Relaxed structures from a DFT study of gaseous ZrCl3(StBu); name: (tert-butanethiolato)trichlorozirconium

They can include metastable forms and fragments. An ion may have rearranged or come apart. Learned potentials proposed many of the starting structures.

The neutral form of ZrCl3(StBu) (4 C, 3 Cl, 9 H, 1 S and 1 Zr atoms, singlet), relaxed in ωB97X-D3(BJ):
18
pbc="F F F"
Zr -0.395 1.923 1.909
Cl 1.219 1.211 3.44
Cl -2.459 0.921 2.339
Cl -0.598 4.221 2.065
C -1.207 -0.564 -1.21
C 0.167 -0.231 -0.625
C 1.28 -0.57 -1.621
C 0.395 -0.982 0.689
S 0.25 1.602 -0.357
H -1.263 -1.642 -1.435
H -2.012 -0.315 -0.501
H -1.383 -0.006 -2.141
H 1.261 -1.65 -1.844
H 1.144 -0.019 -2.565
H 2.268 -0.315 -1.211
H 0.373 -2.069 0.507
H -0.407 -0.787 1.424
H 1.367 -0.73 1.137

The cation of ZrCl3(StBu) (4 C, 3 Cl, 9 H, 1 S and 1 Zr atoms, charge +1, doublet), relaxed in ωB97X-D3(BJ):
18
pbc="F F F"
Zr 0.419 1.751 2.214
Cl 2.314 2.55 3.175
Cl -0.571 0.158 3.525
Cl -0.926 3.46 1.519
C -1.2 0.292 -0.284
C 0.15 -0.351 -0.607
C 0.42 -0.395 -2.115
C 0.281 -1.754 0.028
S 1.517 0.578 0.163
H -2.002 -0.296 -0.758
H -1.423 0.276 0.798
H -1.272 1.319 -0.669
H -0.354 -1.018 -2.589
H 0.372 0.608 -2.564
H 1.402 -0.839 -2.336
H -0.493 -2.389 -0.434
H 0.105 -1.741 1.114
H 1.261 -2.209 -0.179

The anion of ZrCl3(StBu) (4 C, 3 Cl, 9 H, 1 S and 1 Zr atoms, charge -1, doublet), relaxed in ωB97X-D3(BJ):
18
pbc="F F F"
Zr 1.396 1.849 1.588
Cl 3.302 0.376 1.213
Cl 2.368 4.073 1.704
Cl -0.024 1.655 3.552
C -0.342 -0.884 0.835
C -0.413 -0.205 -0.537
C 0.583 -0.861 -1.498
C -1.836 -0.309 -1.094
S 0.008 1.588 -0.385
H -1.011 -0.394 1.558
H -0.63 -1.948 0.756
H 0.685 -0.864 1.239
H 1.609 -0.775 -1.107
H 0.346 -1.932 -1.634
H 0.551 -0.369 -2.483
H -2.125 -1.367 -1.23
H -2.557 0.165 -0.409
H -1.91 0.201 -2.068

The neutral form of ZrCl2(StBu) (4 C, 2 Cl, 9 H, 1 S and 1 Zr atoms, doublet), relaxed in ωB97X-D3(BJ):
17
pbc="F F F"
Zr -1.67 0.8 1.894
Cl -3.909 0.095 1.7
Cl -0.761 1.711 3.867
C -0.183 -0.469 -1.818
C 0.265 0.135 -0.486
C 1.755 0.477 -0.511
C -0.026 -0.847 0.656
S -0.712 1.658 -0.143
H 0.39 -1.385 -2.042
H -1.256 -0.719 -1.797
H -0.022 0.25 -2.634
H 2.079 0.907 0.449
H 1.961 1.219 -1.298
H 2.357 -0.424 -0.718
H 0.315 -0.456 1.643
H -1.098 -1.151 0.686
H 0.514 -1.801 0.551

The cation of ZrCl2(StBu) (4 C, 2 Cl, 9 H, 1 S and 1 Zr atoms, charge +1, singlet), relaxed in ωB97X-D3(BJ):
17
pbc="F F F"
Zr -1.837 0.689 1.204
Cl -3.741 0.278 0.001
Cl -2.133 1.39 3.356
C 0.034 -0.202 -1.708
C 0.364 0.198 -0.269
C 1.875 0.32 -0.019
C -0.159 -0.918 0.702
S -0.297 1.939 0.037
H 0.49 -1.176 -1.946
H -1.052 -0.27 -1.876
H 0.435 0.546 -2.406
H 2.093 0.588 1.025
H 2.301 1.097 -0.669
H 2.367 -0.637 -0.256
H -0.028 -0.693 1.79
H -1.176 -1.339 0.474
H 0.465 -1.811 0.559

The anion of ZrCl2(StBu) (4 C, 2 Cl, 9 H, 1 S and 1 Zr atoms, charge -1, triplet), relaxed in ωB97X-D3(BJ):
17
pbc="F F F"
Zr -1.473 1.404 2.332
Cl -2.666 -0.336 3.556
Cl -0.013 3.18 3.15
C 0.008 -0.245 -2.065
C 0.015 -0.075 -0.541
C 1.343 0.546 -0.096
C -0.181 -1.436 0.133
S -1.384 1.05 -0.099
H 0.827 -0.913 -2.39
H -0.949 -0.675 -2.401
H 0.132 0.729 -2.564
H 1.364 0.682 0.997
H 1.483 1.537 -0.555
H 2.194 -0.101 -0.382
H -0.187 -1.332 1.23
H -1.144 -1.881 -0.161
H 0.632 -2.134 -0.146
